Computed properties of Cu2ScAlCl8 (C2)

Cu2ScAlCl8 was derived from CuInCl4 (I-4; itself a constructed crystal) by replacing In by Sc, then replacing 50% of the Sc by Al in an ordered pattern.

r2SCAN: meta-GGA DFT (our DFT code), gave the structure
G0W0@HSE06: many-body GW (VASP), at the r2SCAN geometry
PBEsol: plane-wave DFT (VASP), relaxed for itself

Computing times, on virtual CPUs of a shared AMD EPYC server
Method | k-points | One run
r2SCAN (our DFT code) | 4×4×3 | 70 s on 1 CPU
PBEsol (VASP) | 4×4×3 | not given
r2SCAN+D3(BJ) (our DFT code) | 4×4×3 | 36 s on 1 CPU
HSE06 (our DFT code) | 2×2×2 | 46 s on 1 CPU
DD-r2SCANH (our DFT code) | 2×2×2 | 80 s on 1 CPU
G0W0@HSE06 (VASP) | 2×2×1 | not given
evGW0@PBEsol (VASP) | 2×2×2 | not given
One run is the wall time to compute the 12-atom cell from scratch, at fixed geometry with those k-points, plus any analysis of its bands, orbitals and charges, which differs between methods. One run of DD-r2SCANH (our DFT code) leaves out the run for its permittivity.

The G0W0@HSE06 gap is rough, as its basis and k-mesh aren't fully converged.

data_Cu2ScAlCl8
_symmetry_space_group_name_H-M 'C2'
_symmetry_Int_Tables_number 5
_cell_length_a 7.785
_cell_length_b 10.23
_cell_length_c 7.804
_cell_angle_alpha 90
_cell_angle_beta 90.16
_cell_angle_gamma 90
loop_
_atom_site_label
_atom_site_fract_x
_atom_site_fract_y
_atom_site_fract_z
Cl1 0.4917 0.126 0.274
Cl2 0.0018 0.1222 0.7462
Cl3 0.2279 0.3848 0.4954
Cl4 0.2512 0.3658 0.0028
Cu1 0.237 0.2503 0.253
Al1 0 0.5045 0.5
Sc1 0 0.9973 0

Band gap (eV): r2SCAN gives 2.62, G0W0@HSE06 gives 5.44, PBEsol gives 2.49
Formation energy (eV/atom): r2SCAN gives −1.562, PBEsol gives −1.350
Volume per atom (Å³): r2SCAN gives 25.90, PBEsol gives 25.26
Mean static permittivity: r2SCAN gives 4.8, PBEsol gives 5.0

In r2SCAN the valence edge is mainly Cu d; the conduction edge is mainly Sc d. The self-consistent evGW0@PBEsol in the program VASP gives a band gap of 5.28 eV. The machine-learned potential PET-OMat-S disagrees on the volume per atom, giving 28.40 Å³. PBEsol+D3(BJ)-ATM in our DFT code disagrees on the volume per atom, giving 22.91 Å³.

At 0 K, r2SCAN finds no imaginary vibration at the zone centre.